Relaxed point defects in Zn2Ga2S5 (P21)

Each is one defect in a periodic cell, named by the atoms that it adds and removes. Nearby atoms may have rearranged, and its site needn't be the most stable one. Unless it was free, the lattice is the bulk crystal's, which may come from another functional.

Ga in place of one S atom (Ga17S39Zn16, charge -3), loosely relaxed in r2SCAN:
72
Lattice="-3.2581 6.1569 -9.3472 -3.2581 -6.1569 -9.3472 -13.0179 0 -0.0024" pbc="T T T"
Ga -16.783 -0.05 -17.734
Ga -10.233 -0.044 -17.731
S -15.752 -0.866 -15.886
Zn -13.585 0.02 -15.857
S -9.244 -0.855 -15.843
Zn -7.065 0.068 -15.849
S -16.766 2.251 -14.157
S -10.346 2.255 -14.05
S -5.934 -0.893 -14.025
S -12.501 -0.831 -13.977
Ga -16.835 0.019 -14.023
Ga -10.368 -0.002 -14.032
Ga -12.459 2.993 -14.014
Ga -6.142 2.868 -13.693
S -13.526 -3.919 -12.175
S -7.004 -3.922 -12.154
Zn -9.213 -3.154 -12.223
Zn -15.731 -3.061 -12.248
S -9.296 -0.856 -12.215
S -15.708 -0.772 -12.227
Ga -7.146 1.207 -12.186
Zn -15.794 3.016 -12.215
Zn -8.754 3.059 -12.244
S -13.561 2.223 -12.145
Ga -6.35 2.943 -10.741
Zn -10.335 0.004 -10.356
Zn -3.81 0.034 -10.383
S -10.328 -3.888 -10.26
S -3.788 -3.888 -10.315
Ga -5.979 -3.153 -10.26
Ga -12.5 -3.115 -10.318
S -12.526 -0.825 -10.271
S -10.36 2.325 -10.28
Ga -12.521 3.005 -10.282
S -12.54 5.316 -10.275
S -5.987 -0.876 -10.213
S -3.786 2.318 -10.238
S -6.021 5.376 -10.24
S -13.487 -3.912 -8.44
S -7.006 -3.9 -8.371
S -15.7 -0.789 -8.445
S -9.197 -0.78 -8.426
Ga -13.528 -0.046 -8.369
Ga -7.008 0.044 -8.357
S -13.48 2.237 -8.355
Zn -15.699 2.965 -8.354
S -15.693 5.355 -8.427
S -9.187 5.355 -8.416
Zn -15.699 -3.158 -8.345
Zn -9.19 -3.142 -8.306
S -6.988 2.273 -8.34
Zn -9.17 2.941 -8.334
S -10.382 -3.835 -6.49
S -3.792 -3.836 -6.545
S -12.492 -0.879 -6.535
S -5.993 -0.876 -6.535
Zn -10.33 0.009 -6.48
Zn -3.797 -0.005 -6.462
S -10.37 2.314 -6.463
S -3.839 2.305 -6.478
S -13.519 2.206 -4.761
S -7.051 2.228 -4.76
Ga -13.641 -0.102 -4.662
Ga -7.098 -0.079 -4.68
Ga -9.171 3.032 -4.7
Ga -2.637 2.977 -4.704
S -9.244 -0.85 -4.622
S -2.722 -0.83 -4.636
S -12.438 -0.802 -2.888
S -5.943 -0.729 -2.893
Zn -7.068 -0.12 -1.031
Zn -0.592 -0.121 -1.04

Ga in place of one S atom (Ga17S39Zn16, charge +2, atomic moments summing to 0.7 μB), relaxed in r2SCAN:
72
Lattice="-3.2581 6.1569 -9.3472 -3.2581 -6.1569 -9.3472 -13.0179 0 -0.0024" pbc="T T T"
Ga -10.258 -0.046 -17.778
Ga -16.779 -0.032 -17.739
S -15.743 -0.89 -15.901
S -9.238 -0.846 -15.886
Zn -7.074 0.009 -15.879
Zn -13.565 0.016 -15.804
Ga -10.372 -0.041 -14.069
S -10.301 2.256 -14.144
S -5.959 -0.828 -13.967
Ga -16.781 -0.096 -14.044
S -16.714 2.208 -14.029
Ga -12.478 3.045 -14.046
S -12.481 -0.831 -13.919
S -13.538 -3.951 -12.154
S -7.048 -3.948 -12.162
Zn -15.706 -3.073 -12.223
Zn -9.223 -3.127 -12.217
S -15.657 -0.771 -12.234
S -9.209 -0.76 -12.205
S -13.515 2.223 -12.151
Zn -9.725 3.221 -12.194
Ga -7.058 0.687 -12.132
Zn -15.668 3.142 -12.131
Ga -6.085 2.965 -10.497
Zn -3.726 -0.024 -10.377
S -3.844 -3.865 -10.297
S -10.334 -3.849 -10.266
Ga -6.026 -3.154 -10.313
Ga -12.531 -3.115 -10.304
S -12.559 -0.821 -10.285
S -6.001 -0.801 -10.275
Zn -10.377 -0.075 -10.306
S -3.801 2.297 -10.267
Ga -12.558 3.052 -10.263
S -12.535 5.34 -10.286
S -6.046 5.334 -10.322
S -10.348 2.283 -10.214
S -13.52 -3.897 -8.399
S -6.983 -3.896 -8.399
Zn -15.723 -3.146 -8.397
S -15.706 -0.782 -8.407
S -9.199 -0.782 -8.402
Ga -13.511 -0.035 -8.366
S -13.509 2.255 -8.367
S -6.975 2.267 -8.44
S -15.707 5.374 -8.429
S -9.192 5.385 -8.403
Zn -9.192 -3.154 -8.307
Ga -7.038 0.012 -8.337
Zn -15.716 3.001 -8.312
Zn -9.15 3.029 -8.259
S -10.377 -3.837 -6.478
S -3.854 -3.828 -6.476
S -12.49 -0.866 -6.515
S -5.982 -0.863 -6.535
Zn -3.822 0.041 -6.477
S -10.356 2.333 -6.455
S -3.871 2.337 -6.457
Zn -10.317 0.034 -6.444
Ga -2.343 -2.979 -5.139
S -13.547 2.265 -4.753
S -7.031 2.251 -4.761
Ga -13.545 -0.023 -4.654
Ga -7.086 -0.043 -4.679
Ga -9.18 3.019 -4.66
Ga -2.679 2.962 -4.666
S -2.689 -0.855 -4.601
S -9.221 -0.822 -4.583
S -5.904 -0.775 -2.865
S -12.393 -0.724 -2.862
Zn -7.071 -0.058 -0.998
Zn -0.603 -0.095 -1.039

Ga in place of one S atom (Ga17S39Zn16, charge +4, atomic moments summing to 0.6 μB), loosely relaxed in r2SCAN:
72
Lattice="-3.2581 6.1569 -9.3472 -3.2581 -6.1569 -9.3472 -13.0179 0 -0.0024" pbc="T T T"
Ga -16.768 -0.015 -17.767
Ga -10.315 -0.037 -17.73
Zn -7.133 0.094 -15.998
S -15.718 -0.895 -15.95
S -9.255 -0.848 -15.884
Zn -13.583 0.055 -15.833
S -5.855 -0.838 -14.25
S -10.316 2.29 -14.168
Ga -16.703 -0.045 -14.101
Ga -10.461 0.014 -14.128
Ga -12.501 3.052 -14.052
S -12.537 -0.819 -13.959
S -16.724 2.235 -14.032
Zn -15.672 -3.066 -12.282
S -15.668 -0.764 -12.26
S -13.524 -3.946 -12.162
Zn -9.465 -3.158 -12.21
S -7.062 -3.232 -12.167
S -9.476 -0.8 -12.21
Ga -7.084 -0.605 -12.159
S -13.533 2.194 -12.157
Zn -15.619 3.207 -12.219
Zn -9.765 3.274 -12.22
Zn -3.637 -0.044 -10.361
S -3.796 -3.896 -10.343
Ga -12.555 -3.089 -10.299
S -12.587 -0.798 -10.294
S -3.738 2.304 -10.269
Ga -12.58 3.06 -10.285
S -12.579 5.344 -10.329
S -6.016 5.293 -10.278
S -10.371 -3.87 -10.231
Ga -5.919 -3.167 -10.179
Zn -10.433 -0.005 -10.243
S -10.36 2.322 -10.241
S -5.837 -0.849 -10.019
Ga -5.674 3.194 -9.683
S -15.702 5.367 -8.461
S -13.51 -3.889 -8.389
S -7.006 -3.918 -8.379
Zn -15.695 -3.146 -8.44
S -15.675 -0.781 -8.394
S -9.197 -0.777 -8.41
Ga -13.486 -0.034 -8.357
S -7.11 2.229 -8.361
S -9.222 5.405 -8.429
Zn -9.221 -3.14 -8.302
S -13.441 2.26 -8.345
Zn -15.602 3.004 -8.268
Zn -9.31 3.092 -8.269
Ga -7.046 -0.049 -8.222
S -10.407 -3.811 -6.483
S -3.89 -3.771 -6.54
S -12.462 -0.9 -6.534
S -5.979 -0.903 -6.454
Zn -3.823 0.005 -6.476
S -3.888 2.308 -6.505
Zn -10.307 0.031 -6.434
S -10.408 2.322 -6.449
Ga -2.316 -2.956 -5.261
S -13.517 2.242 -4.798
S -7.051 2.244 -4.814
Ga -2.597 2.975 -4.825
Ga -13.532 -0.045 -4.706
Ga -9.203 3.031 -4.688
S -2.675 -0.864 -4.607
S -9.242 -0.821 -4.563
Ga -7.113 -0.041 -4.642
S -12.36 -0.691 -2.905
S -5.889 -0.733 -2.848
Zn -0.518 -0.092 -1.067
Zn -7.127 -0.068 -1.02

Ga in place of one S atom (Ga17S39Zn16, charge -2, atomic moments summing to 0.5 μB), relaxed in r2SCAN:
72
Lattice="-3.2581 6.1569 -9.3472 -3.2581 -6.1569 -9.3472 -13.0179 0 -0.0024" pbc="T T T"
Ga -16.779 -0.055 -17.736
Ga -10.227 -0.037 -17.733
S -15.754 -0.897 -15.895
S -9.24 -0.857 -15.849
Zn -13.584 0.001 -15.838
Zn -7.064 0.055 -15.836
S -16.675 2.235 -14.197
S -10.411 2.236 -14.14
S -12.501 -0.861 -13.962
S -5.948 -0.841 -13.974
Ga -16.822 -0.014 -14.033
Ga -10.375 -0.037 -14.029
Ga -5.94 2.841 -13.95
Ga -12.521 2.995 -14.038
Zn -15.726 -3.075 -12.26
S -13.535 -3.947 -12.174
S -7.021 -3.932 -12.157
Zn -9.211 -3.095 -12.226
S -15.691 -0.782 -12.233
S -9.231 -0.794 -12.224
Ga -7.175 1.821 -12.198
Zn -15.789 3.049 -12.22
Zn -9.217 2.97 -12.241
S -13.576 2.216 -12.145
Zn -10.333 -0.043 -10.364
Zn -3.806 -0.027 -10.383
Ga -6.092 2.891 -10.39
S -10.321 -3.888 -10.275
S -3.817 -3.879 -10.338
Ga -12.5 -3.132 -10.327
Ga -6.002 -3.106 -10.291
S -12.528 -0.842 -10.285
S -6.027 -0.806 -10.265
Ga -12.555 3.012 -10.276
S -12.542 5.311 -10.283
S -10.394 2.296 -10.232
S -3.735 2.286 -10.214
S -6.017 5.312 -10.233
S -13.484 -3.919 -8.443
S -6.994 -3.894 -8.394
Zn -15.683 -3.164 -8.415
S -15.7 -0.796 -8.441
S -9.19 -0.79 -8.423
Ga -13.522 -0.058 -8.382
S -15.695 5.357 -8.424
S -9.183 5.369 -8.417
Zn -9.187 -3.158 -8.314
Ga -7.001 0.01 -8.342
S -13.484 2.23 -8.35
Zn -15.683 2.984 -8.298
Zn -9.144 2.981 -8.322
S -6.958 2.26 -8.236
S -3.782 -3.839 -6.605
S -10.407 -3.852 -6.518
S -12.494 -0.878 -6.535
S -5.979 -0.9 -6.523
Zn -10.33 0.008 -6.484
S -10.352 2.311 -6.476
S -3.842 2.297 -6.459
Zn -3.787 -0.019 -6.44
S -13.535 2.216 -4.771
Ga -13.639 -0.086 -4.668
Ga -7.095 -0.102 -4.668
S -7.048 2.204 -4.732
Ga -9.172 3.003 -4.69
Ga -2.651 3.011 -4.683
S -9.253 -0.858 -4.622
S -2.705 -0.892 -4.627
S -12.443 -0.788 -2.883
S -5.956 -0.828 -2.884
Zn -7.065 -0.112 -1.037
Zn -0.602 -0.107 -1.037

Ga in place of one Zn atom (Ga17S40Zn15, charge +1), relaxed in r2SCAN:
72
Lattice="-3.2581 6.1569 -9.3472 -3.2581 -6.1569 -9.3472 -13.0179 0 -0.0024" pbc="T T T"
Ga -10.275 -0.038 -17.775
Ga -16.742 -0.035 -17.726
S -15.754 -0.885 -15.878
S -9.203 -0.849 -15.882
Zn -13.565 0.005 -15.817
Ga -7.055 -0.017 -15.834
S -16.808 2.239 -14.104
S -10.293 2.236 -14.098
S -12.465 -0.856 -13.964
S -6.001 -0.839 -13.985
Ga -16.836 -0.046 -14.036
Ga -10.351 -0.042 -13.97
Ga -12.44 3.013 -14.024
Ga -5.92 3.005 -13.981
S -13.547 -3.951 -12.164
S -7.04 -3.951 -12.163
Zn -15.722 -3.086 -12.243
Zn -9.228 -3.081 -12.222
S -15.713 -0.781 -12.239
S -9.162 -0.776 -12.216
S -13.545 2.202 -12.164
S -7.039 2.187 -12.158
Zn -15.713 3.086 -12.223
Zn -9.219 3.082 -12.216
Zn -10.336 -0.085 -10.375
Zn -3.829 -0.085 -10.378
S -10.337 -3.878 -10.271
S -3.829 -3.875 -10.281
Ga -12.521 -3.124 -10.316
Ga -6.017 -3.123 -10.312
S -12.544 -0.834 -10.294
S -6.032 -0.836 -10.285
S -10.337 2.283 -10.271
S -3.827 2.284 -10.278
Ga -12.527 3.02 -10.307
Ga -6.021 3.013 -10.299
S -12.553 5.318 -10.284
S -6.033 5.31 -10.303
S -13.5 -3.91 -8.403
S -6.99 -3.915 -8.409
Zn -15.693 -3.156 -8.36
S -15.713 -0.799 -8.422
S -9.205 -0.799 -8.419
Ga -13.513 -0.059 -8.385
Ga -7.018 -0.057 -8.381
S -13.505 2.238 -8.401
S -6.999 2.237 -8.401
S -15.725 5.366 -8.402
S -9.189 5.361 -8.417
Zn -9.205 -3.164 -8.313
Zn -15.71 2.94 -8.317
Zn -9.206 2.987 -8.311
S -10.357 -3.856 -6.466
S -3.825 -3.905 -6.478
S -12.5 -0.886 -6.534
S -5.989 -0.886 -6.531
Zn -10.323 0.001 -6.468
Zn -3.824 -0.001 -6.477
S -10.366 2.305 -6.467
S -3.876 2.309 -6.473
S -13.568 2.225 -4.76
Ga -13.605 -0.078 -4.684
Ga -7.097 -0.075 -4.669
S -7.042 2.223 -4.747
Ga -9.179 2.999 -4.681
Ga -2.691 2.964 -4.682
S -9.235 -0.852 -4.598
S -2.731 -0.865 -4.612
S -12.432 -0.768 -2.88
S -5.918 -0.777 -2.877
Zn -0.592 -0.074 -1.06
Zn -7.08 -0.088 -1.037

Ga in place of one Zn atom (Ga17S40Zn15, charge -1), relaxed in r2SCAN:
72
Lattice="-3.2581 6.1569 -9.3472 -3.2581 -6.1569 -9.3472 -13.0179 0 -0.0024" pbc="T T T"
Ga -16.663 -0.076 -17.752
Ga -10.286 -0.036 -17.731
S -15.738 -0.941 -15.852
S -9.286 -0.9 -15.89
Zn -13.595 0.002 -15.824
Zn -7.113 0.026 -15.76
S -16.877 2.225 -14.118
S -10.346 2.231 -14.053
S -12.503 -0.858 -13.956
Ga -16.866 -0.074 -14.037
Ga -10.371 -0.062 -14.036
Ga -12.461 3.007 -13.997
Ga -6.018 2.975 -13.963
S -5.973 -0.872 -13.944
Zn -9.172 -3.056 -12.331
S -9.181 -0.759 -12.256
S -7.047 -3.974 -12.24
S -13.559 -3.946 -12.153
Zn -15.76 -3.071 -12.246
S -15.702 -0.762 -12.237
S -13.6 2.183 -12.174
Zn -15.775 3.083 -12.248
Zn -9.208 3.073 -12.216
S -7.044 2.206 -12.053
S -10.217 -3.861 -10.399
S -3.915 -3.863 -10.381
Ga -6.053 -3.138 -10.38
Zn -10.34 -0.101 -10.392
Zn -3.833 -0.064 -10.381
Ga -12.437 -3.186 -10.321
S -12.527 -0.875 -10.281
S -6.049 -0.832 -10.309
S -10.34 2.264 -10.278
S -3.837 2.319 -10.271
Ga -12.532 2.993 -10.345
S -12.518 5.268 -10.334
S -6.027 5.331 -10.264
Ga -6.018 3.049 -10.239
S -7.001 -3.908 -8.44
Zn -9.215 -3.185 -8.358
S -9.209 -0.806 -8.429
S -15.742 -0.68 -8.439
Ga -7.017 -0.065 -8.399
Ga -13.559 -0.044 -8.409
S -7.007 2.231 -8.36
S -13.498 2.256 -8.43
S -9.217 5.36 -8.438
S -15.672 5.461 -8.405
S -12.879 -4.072 -8.333
Zn -9.21 2.988 -8.316
Zn -15.696 3.058 -8.329
Ga -15.56 -3.378 -8.1
S -12.514 -0.875 -6.557
S -10.316 -3.853 -6.463
S -5.991 -0.87 -6.544
Zn -10.335 -0.008 -6.482
Zn -3.811 0.035 -6.492
S -10.372 2.298 -6.473
S -3.853 2.344 -6.493
S -4.191 -3.903 -6.145
S -13.54 2.214 -4.802
S -7.073 2.223 -4.792
Ga -13.62 -0.081 -4.691
Ga -7.101 -0.074 -4.691
Ga -9.205 3.002 -4.673
Ga -2.651 3.001 -4.71
S -2.736 -0.864 -4.622
S -9.24 -0.847 -4.609
S -12.449 -0.778 -2.893
S -5.92 -0.781 -2.904
Zn -7.074 -0.068 -1.059
Zn -0.571 -0.034 -1.043
